Relaxed structures from a DFT study of Sn(NMe2)4 adsorbed on Si(100)-(2×1), with one H on each dimer atom

They can include metastable forms and reference structures, such as a clean host or a free molecule. Learned potentials proposed many of the starting structures, and made any amorphous part.

A slab (C8H48N4Si56Sn), relaxed in r2SCAN+rVV10 with the first 32 atoms held:
117
Lattice="10.8715 0 0 0 10.8715 0 0 0 34" pbc="T T F"
H 0.806 0.806 5.006
H 6.239 0.804 5
H 1.912 1.912 5.006
H 7.35 1.914 5
H 3.524 3.524 5.006
H 8.957 3.522 5
H 4.63 4.63 5.006
H 10.068 4.632 5
H 0.804 6.239 5
H 6.242 6.242 5.006
H 7.348 7.348 5.006
H 1.914 7.35 5
H 3.522 8.957 5
H 8.959 8.959 5.006
H 4.632 10.068 5
H 10.066 10.066 5.006
Si 0 0 5.928
Si 5.436 0 5.928
Si 2.718 2.718 5.928
Si 8.154 2.718 5.928
Si 0 5.436 5.928
Si 5.436 5.436 5.928
Si 2.718 8.154 5.928
Si 8.154 8.154 5.928
Si 4.077 1.359 7.287
Si 9.513 1.359 7.287
Si 1.359 4.077 7.287
Si 6.795 4.077 7.287
Si 4.077 6.795 7.287
Si 9.513 6.795 7.287
Si 1.359 9.513 7.287
Si 6.795 9.513 7.287
Si 8.127 0.027 8.641
Si 5.461 2.693 8.643
Si 10.849 2.741 8.645
Si 8.177 5.413 8.646
Si 2.697 5.457 8.642
Si 0.021 8.133 8.643
Si 5.413 8.177 8.644
Si 2.741 10.849 8.646
Si 1.358 1.36 9.921
Si 4.08 4.074 9.916
Si 6.795 6.796 9.92
Si 9.507 9.518 9.912
Si 6.794 1.36 10.088
Si 9.511 4.074 10.086
Si 1.36 6.794 10.077
Si 4.08 9.514 10.086
Si 10.861 0.004 11.231
Si 2.724 2.716 11.234
Si 5.438 5.43 11.234
Si 8.15 8.164 11.231
Si 5.438 0.002 11.493
Si 8.152 2.716 11.493
Si 0.004 5.436 11.478
Si 2.718 8.15 11.478
Si 9.584 1.281 12.738
Si 4.001 1.433 12.736
Si 1.44 4.003 12.719
Si 6.721 4.153 12.736
Si 4.151 6.714 12.719
Si 9.441 6.878 12.707
Si 6.873 9.441 12.738
Si 1.276 9.584 12.707
Si 2.195 0.499 13.925
Si 0.516 2.211 13.931
Si 3.224 4.93 13.948
Si 7.655 5.958 13.926
Si 5.943 7.637 13.932
Si 10.369 8.656 13.939
Si 4.928 3.226 13.954
Si 8.668 10.357 13.962
H 2.505 0.103 15.326
H 0.195 2.583 15.339
H 5.307 2.847 15.349
H 2.843 5.311 15.341
H 8.051 5.647 15.327
H 5.571 7.958 15.339
H 10.758 8.268 15.329
H 8.303 10.721 15.366
H 5.022 0.372 15.469
H 7.783 3.127 15.472
H 8.88 1.987 16.266
H 6.162 10.146 16.262
C 8.399 2.959 16.373
H 9.186 3.727 16.367
H 4.422 9.839 16.362
C 5.19 10.626 16.37
H 3.632 1.88 16.916
H 6.274 4.518 16.919
H 8.33 8.828 17.278
H 10.188 10.678 17.28
N 5.121 0.511 17.597
N 7.642 3.027 17.601
H 3.034 0.487 17.828
C 3.861 1.208 17.76
C 6.946 4.288 17.764
H 7.668 5.114 17.832
N 8.226 10.79 18.045
C 9.638 0.209 18.147
C 7.929 9.379 18.145
H 9.816 1.285 18.184
H 6.853 9.205 18.181
Sn 6.814 1.335 18.353
H 3.866 1.804 18.675
H 6.349 4.282 18.678
H 8.372 8.929 19.047
H 10.085 10.635 19.049
N 6.237 1.912 20.214
H 4.812 0.376 20.384
H 7.777 3.331 20.387
C 5.476 0.971 21.015
C 7.179 2.668 21.016
H 6.115 0.276 21.584
H 7.871 2.026 21.586
H 4.856 1.511 21.743
H 6.641 3.289 21.745

A slab (C8H48N4Si56Sn), relaxed in r2SCAN+rVV10 with the first 32 atoms held:
117
Lattice="10.8715 0 0 0 10.8715 0 0 0 34" pbc="T T F"
H 0.806 0.806 5.006
H 6.239 0.804 5
H 1.912 1.912 5.006
H 7.35 1.914 5
H 3.524 3.524 5.006
H 8.957 3.522 5
H 4.63 4.63 5.006
H 10.068 4.632 5
H 0.804 6.239 5
H 6.242 6.242 5.006
H 7.348 7.348 5.006
H 1.914 7.35 5
H 3.522 8.957 5
H 8.959 8.959 5.006
H 4.632 10.068 5
H 10.066 10.066 5.006
Si 0 0 5.928
Si 5.436 0 5.928
Si 2.718 2.718 5.928
Si 8.154 2.718 5.928
Si 0 5.436 5.928
Si 5.436 5.436 5.928
Si 2.718 8.154 5.928
Si 8.154 8.154 5.928
Si 4.077 1.359 7.287
Si 9.513 1.359 7.287
Si 1.359 4.077 7.287
Si 6.795 4.077 7.287
Si 4.077 6.795 7.287
Si 9.513 6.795 7.287
Si 1.359 9.513 7.287
Si 6.795 9.513 7.287
Si 8.13 0.024 8.646
Si 5.46 2.694 8.643
Si 10.848 2.741 8.643
Si 8.177 5.412 8.642
Si 2.694 5.46 8.645
Si 0.022 8.132 8.644
Si 5.413 8.178 8.643
Si 2.742 10.849 8.642
Si 1.36 1.359 9.915
Si 4.077 4.075 9.916
Si 6.795 6.792 9.914
Si 9.512 9.513 9.921
Si 6.793 1.359 10.088
Si 9.509 4.075 10.084
Si 1.356 6.797 10.084
Si 4.079 9.516 10.083
Si 0.003 0.003 11.233
Si 2.718 2.716 11.232
Si 5.436 5.434 11.23
Si 8.15 8.15 11.233
Si 5.435 0.002 11.491
Si 8.151 2.718 11.49
Si 10.866 5.436 11.481
Si 2.717 8.159 11.48
Si 9.589 1.28 12.725
Si 3.997 1.438 12.733
Si 1.43 4.001 12.716
Si 6.714 4.155 12.731
Si 4.151 6.721 12.713
Si 9.432 6.868 12.726
Si 6.872 9.435 12.726
Si 1.285 9.592 12.726
Si 0.503 2.219 13.944
Si 4.912 3.24 13.942
Si 3.213 4.941 13.931
Si 5.933 7.648 13.941
Si 10.367 8.658 13.936
Si 8.668 10.357 13.937
Si 2.206 0.511 13.954
Si 7.641 5.945 13.951
H 2.586 0.133 15.349
H 0.124 2.62 15.331
H 5.261 2.89 15.348
H 2.835 5.32 15.326
H 8.021 5.558 15.343
H 5.524 8.024 15.327
H 10.748 8.28 15.331
H 8.313 10.708 15.346
H 5.984 0.294 15.686
H 7.785 2.122 15.75
H 7.711 8.73 16.577
H 10.219 0.448 16.677
C 6.039 0.305 16.788
C 7.731 2.029 16.849
H 5.261 1.003 17.137
H 5.784 10.176 17.143
N 7.362 0.685 17.229
H 7.003 2.78 17.195
H 8.71 2.292 17.253
H 7.216 7.199 17.308
H 8.929 7.646 17.281
C 7.908 8.046 17.406
H 0.45 10.135 17.408
C 0.004 0.265 17.532
H 0.825 0.993 17.481
N 7.707 8.71 18.679
N 10.15 0.417 18.779
Sn 8.213 10.672 18.844
H 9.04 7.423 19.745
H 7.326 6.987 19.816
C 8.02 7.838 19.797
C 0.115 0.125 19.93
H 0.578 9.998 19.881
H 0.931 0.857 19.995
N 7.569 0.321 20.702
H 5.447 0.601 20.689
H 7.923 8.373 20.744
H 6.002 9.788 20.678
H 8.844 1.99 20.804
H 7.122 2.412 20.763
H 10.408 0.183 20.853
C 7.853 1.677 21.138
C 6.222 10.784 21.066
H 7.834 1.731 22.234
H 6.123 10.751 22.159

A slab (C8H48N4Si56Sn), relaxed in r2SCAN+rVV10 with the first 32 atoms held:
117
Lattice="10.8715 0 0 0 10.8715 0 0 0 34" pbc="T T F"
H 0.806 0.806 5.006
H 6.239 0.804 5
H 1.912 1.912 5.006
H 7.35 1.914 5
H 3.524 3.524 5.006
H 8.957 3.522 5
H 4.63 4.63 5.006
H 10.068 4.632 5
H 0.804 6.239 5
H 6.242 6.242 5.006
H 7.348 7.348 5.006
H 1.914 7.35 5
H 3.522 8.957 5
H 8.959 8.959 5.006
H 4.632 10.068 5
H 10.066 10.066 5.006
Si 0 0 5.928
Si 5.436 0 5.928
Si 2.718 2.718 5.928
Si 8.154 2.718 5.928
Si 0 5.436 5.928
Si 5.436 5.436 5.928
Si 2.718 8.154 5.928
Si 8.154 8.154 5.928
Si 4.077 1.359 7.287
Si 9.513 1.359 7.287
Si 1.359 4.077 7.287
Si 6.795 4.077 7.287
Si 4.077 6.795 7.287
Si 9.513 6.795 7.287
Si 1.359 9.513 7.287
Si 6.795 9.513 7.287
Si 8.14 0.01 8.641
Si 5.456 2.72 8.639
Si 10.853 2.716 8.639
Si 8.168 5.426 8.641
Si 2.724 5.452 8.645
Si 0.035 8.129 8.65
Si 5.402 8.179 8.65
Si 2.713 10.855 8.645
Si 6.797 6.813 9.937
Si 9.511 9.494 9.937
Si 1.326 1.331 9.964
Si 6.796 1.371 10.035
Si 4.112 4.105 9.964
Si 9.513 4.065 10.034
Si 1.411 6.803 10.068
Si 4.027 9.506 10.07
Si 2.72 2.718 11.22
Si 5.475 5.488 11.318
Si 8.152 8.155 11.276
Si 10.834 10.82 11.316
Si 5.394 0.031 11.378
Si 8.154 2.718 11.439
Si 0.045 5.404 11.375
Si 2.72 8.153 11.552
Si 9.505 6.799 12.613
Si 6.8 9.506 12.621
Si 3.974 1.405 12.694
Si 1.465 4.033 12.694
Si 9.593 1.333 12.752
Si 6.718 4.103 12.754
Si 4.245 6.796 12.833
Si 1.196 9.514 12.831
Si 7.895 0.222 13.941
Si 2.199 0.475 13.946
Si 0.562 2.241 13.93
Si 4.877 3.196 13.932
Si 3.24 4.963 13.946
Si 8.421 5.211 13.939
H 6.893 1.328 14.068
H 9.424 4.105 14.055
Si 5.79 8.101 14.148
Si 10.528 8.195 14.138
H 0.626 7.238 14.77
H 4.817 9.054 14.786
H 0.243 2.643 15.332
H 5.199 2.795 15.334
H 2.609 0.177 15.355
H 2.829 5.26 15.354
N 8.267 5.671 15.697
N 8.067 10.63 15.698
H 6.159 5.628 15.843
H 10.177 10.691 15.832
H 10.357 5.424 15.948
H 5.978 10.864 15.963
H 9.376 1.383 16.104
H 6.948 4.058 16.116
Sn 8.185 8.155 16.073
C 9.306 0.304 16.281
C 7.028 5.138 16.29
C 6.906 0.267 16.464
H 6.941 1.36 16.541
H 9.39 4.064 16.536
C 9.43 5.157 16.456
H 0.391 7.258 16.759
H 5.109 9.024 16.77
H 4.82 7.322 17.139
H 0.693 8.967 17.086
H 9.317 0.128 17.354
H 7.024 5.318 17.362
C 0.163 8.065 17.449
H 9.436 5.6 17.454
C 5.349 8.234 17.476
H 6.91 10.696 17.463
N 6.77 8.057 17.642
N 9.616 8.252 17.628
H 0.62 7.803 18.414
H 4.902 8.515 18.441
C 7.01 7.255 18.828
C 9.393 9.061 18.813
H 6.333 6.387 18.882
H 8.037 6.895 18.868
H 8.368 9.423 18.864
H 10.072 9.928 18.854
H 6.826 7.843 19.741
H 9.587 8.478 19.727

A slab (C8H48N4Si56Sn), relaxed in r2SCAN+rVV10 with the first 32 atoms held:
117
Lattice="10.8715 0 0 0 10.8715 0 0 0 34" pbc="T T F"
H 0.806 0.806 5.006
H 6.239 0.804 5
H 1.912 1.912 5.006
H 7.35 1.914 5
H 3.524 3.524 5.006
H 8.957 3.522 5
H 4.63 4.63 5.006
H 10.068 4.632 5
H 0.804 6.239 5
H 6.242 6.242 5.006
H 7.348 7.348 5.006
H 1.914 7.35 5
H 3.522 8.957 5
H 8.959 8.959 5.006
H 4.632 10.068 5
H 10.066 10.066 5.006
Si 0 0 5.928
Si 5.436 0 5.928
Si 2.718 2.718 5.928
Si 8.154 2.718 5.928
Si 0 5.436 5.928
Si 5.436 5.436 5.928
Si 2.718 8.154 5.928
Si 8.154 8.154 5.928
Si 4.077 1.359 7.287
Si 9.513 1.359 7.287
Si 1.359 4.077 7.287
Si 6.795 4.077 7.287
Si 4.077 6.795 7.287
Si 9.513 6.795 7.287
Si 1.359 9.513 7.287
Si 6.795 9.513 7.287
Si 8.127 0.022 8.643
Si 5.458 2.694 8.645
Si 10.85 2.743 8.642
Si 8.176 5.415 8.644
Si 2.695 5.458 8.643
Si 0.023 8.131 8.644
Si 5.414 8.179 8.644
Si 2.744 10.849 8.645
Si 1.363 1.363 9.916
Si 4.075 4.076 9.919
Si 6.796 6.8 9.92
Si 9.507 9.511 9.915
Si 6.787 1.352 10.086
Si 9.513 4.076 10.082
Si 1.362 6.797 10.082
Si 4.084 9.516 10.088
Si 10.866 0.006 11.217
Si 2.723 2.714 11.243
Si 5.431 5.442 11.228
Si 8.154 8.155 11.244
Si 8.148 2.713 11.474
Si 0.002 5.438 11.48
Si 2.726 8.156 11.481
Si 5.438 10.868 11.508
Si 9.58 1.28 12.713
Si 1.434 4.006 12.722
Si 6.715 4.151 12.704
Si 4.159 6.724 12.732
Si 9.442 6.866 12.728
Si 1.28 9.595 12.697
Si 3.997 1.433 12.754
Si 6.879 9.431 12.754
Si 2.173 0.514 13.934
Si 0.486 2.223 13.929
Si 4.932 3.241 13.944
Si 3.222 4.936 13.944
Si 7.655 5.918 13.937
Si 10.386 8.658 13.93
Si 5.958 7.627 13.964
Si 8.683 10.361 13.956
H 4.973 10.381 15.215
H 2.471 0.127 15.34
H 0.105 2.593 15.326
H 5.336 2.911 15.343
H 2.847 5.313 15.341
H 8.034 5.496 15.318
H 10.821 8.285 15.308
H 5.606 7.983 15.372
H 8.348 10.751 15.36
H 6.228 0.412 16.082
C 5.222 0 16.174
H 8.234 7.894 16.222
H 4.517 0.839 16.287
H 3.575 8.762 16.501
H 9.245 9.024 17.135
C 8.732 8.063 17.195
H 9.493 7.278 17.301
N 5.141 9.946 17.27
C 3.851 9.316 17.414
H 6.576 6.492 17.495
H 7.87 2.378 17.634
H 3.051 10.052 17.594
H 6.269 1.725 17.999
H 9.902 0.9 18.187
H 3.854 8.612 18.248
N 7.867 0.393 18.323
C 7.311 1.731 18.326
N 7.822 8.028 18.321
C 7.138 6.746 18.41
H 7.871 5.946 18.573
Sn 6.642 9.667 18.588
C 9.215 0.361 18.855
H 9.575 10.207 18.951
H 6.439 6.741 19.249
H 7.351 2.205 19.319
H 9.288 0.834 19.848
H 4.095 10.56 19.919
N 5.686 9.254 20.337
C 4.644 10.162 20.775
H 7.282 8.111 21.082
H 5.03 0.142 21.358
C 6.473 8.747 21.445
H 3.925 9.632 21.414
H 5.842 8.144 22.111
H 6.919 9.548 22.058

A slab (C8H48N4Si56Sn), relaxed in r2SCAN+rVV10 with the first 32 atoms held:
117
Lattice="10.8715 0 0 0 10.8715 0 0 0 34" pbc="T T F"
H 0.806 0.806 5.006
H 6.239 0.804 5
H 1.912 1.912 5.006
H 7.35 1.914 5
H 3.524 3.524 5.006
H 8.957 3.522 5
H 4.63 4.63 5.006
H 10.068 4.632 5
H 0.804 6.239 5
H 6.242 6.242 5.006
H 7.348 7.348 5.006
H 1.914 7.35 5
H 3.522 8.957 5
H 8.959 8.959 5.006
H 4.632 10.068 5
H 10.066 10.066 5.006
Si 0 0 5.928
Si 5.436 0 5.928
Si 2.718 2.718 5.928
Si 8.154 2.718 5.928
Si 0 5.436 5.928
Si 5.436 5.436 5.928
Si 2.718 8.154 5.928
Si 8.154 8.154 5.928
Si 4.077 1.359 7.287
Si 9.513 1.359 7.287
Si 1.359 4.077 7.287
Si 6.795 4.077 7.287
Si 4.077 6.795 7.287
Si 9.513 6.795 7.287
Si 1.359 9.513 7.287
Si 6.795 9.513 7.287
Si 8.13 0.022 8.647
Si 5.462 2.692 8.639
Si 10.858 2.72 8.646
Si 8.173 5.431 8.643
Si 2.691 5.464 8.642
Si 0.024 8.129 8.646
Si 5.435 8.169 8.646
Si 2.722 10.857 8.642
Si 4.079 4.08 9.902
Si 9.511 9.507 9.923
Si 1.334 1.329 9.968
Si 9.514 4.076 10.039
Si 6.833 6.825 9.965
Si 4.075 9.514 10.036
Si 6.792 1.355 10.084
Si 1.358 6.8 10.09
Si 2.719 2.724 11.221
Si 5.444 5.439 11.216
Si 8.197 8.199 11.323
Si 10.833 10.818 11.307
Si 8.167 2.738 11.444
Si 10.855 5.416 11.454
Si 2.747 8.173 11.457
Si 5.404 10.854 11.451
Si 9.567 1.315 12.728
Si 4.005 1.443 12.704
Si 1.447 4.023 12.702
Si 6.717 4.144 12.697
Si 4.162 6.72 12.697
Si 9.458 6.825 12.762
Si 6.823 9.465 12.753
Si 1.326 9.565 12.759
Si 2.214 0.538 13.928
Si 0.514 2.239 13.903
Si 4.927 3.233 13.924
Si 3.24 4.942 13.926
Si 7.636 5.911 13.943
Si 5.937 7.626 13.948
Si 7.943 0.221 14.03
H 1.29 6.88 14.044
H 6.893 1.296 14.125
Si 0.218 7.934 14.061
H 2.582 0.213 15.336
H 0.145 2.607 15.293
H 5.291 2.87 15.326
H 2.901 5.361 15.318
H 7.994 5.49 15.33
H 5.539 7.953 15.35
H 0.033 5.192 15.542
H 10.399 0.231 15.72
N 8.349 10.623 15.653
H 6.355 10.072 16.076
C 9.492 0.358 16.319
H 1.207 4.184 16.391
H 8.12 7.912 16.429
H 9.361 1.435 16.509
C 0.461 4.98 16.529
H 3.542 9.578 16.474
C 7.185 10.611 16.539
H 3.248 7.846 16.739
Sn 0.311 8.008 16.677
H 6.838 0.757 16.78
N 1.075 6.153 17.092
H 10.527 4.557 17.156
C 3.152 8.837 17.19
H 9.639 10.721 17.273
H 1.807 0.351 17.491
H 8.445 6.525 17.5
C 8.357 7.625 17.456
H 7.445 10.105 17.471
N 1.779 9.086 17.58
N 9.551 8.321 17.912
H 7.499 7.898 18.085
H 3.808 8.866 18.073
H 2.578 5.193 18.199
C 1.58 10.387 18.173
C 1.727 5.875 18.352
H 0.551 10.5 18.517
H 2.106 6.795 18.8
H 2.237 10.5 19.047
H 1.055 5.394 19.082
C 9.854 7.943 19.288
H 9.934 6.852 19.432
H 10.792 8.395 19.616
H 9.054 8.3 19.949

The free adsorbate (C8H24N4Sn), relaxed in r2SCAN+rVV10:
37
C8H24N4Sn
Sn 0.001 -0.001 0.001
C -1.631 -1.431 -2.078
N -1.696 -0.816 -0.766
C -2.95 -0.119 -0.554
H -1.804 -0.713 -2.897
H -2.396 -2.214 -2.167
H -0.656 -1.895 -2.24
H -2.951 0.389 0.412
H -3.785 -0.833 -0.56
H -3.16 0.632 -1.332
C 0.414 1.285 2.686
N -0.536 0.536 1.886
C -1.288 -0.414 2.684
H 1.013 1.946 2.056
H 1.106 0.637 3.249
H -0.116 1.906 3.42
H -1.909 0.116 3.418
H -1.95 -1.01 2.053
H -0.642 -1.108 3.247
C 1.436 1.63 -2.075
N 0.821 1.695 -0.763
C 0.127 2.951 -0.549
H 2.22 2.394 -2.163
H 1.898 0.655 -2.238
H 0.719 1.806 -2.894
H 0.843 3.784 -0.554
H -0.382 2.952 0.416
H -0.623 3.164 -1.328
C 1.094 -2.8 -0.058
N 1.414 -1.418 -0.358
C 2.797 -1.102 -0.056
H 0.035 -2.999 -0.233
H 1.322 -3.076 0.985
H 1.675 -3.472 -0.704
H 2.999 -0.043 -0.231
H 3.468 -1.684 -0.702
H 3.072 -1.331 0.987
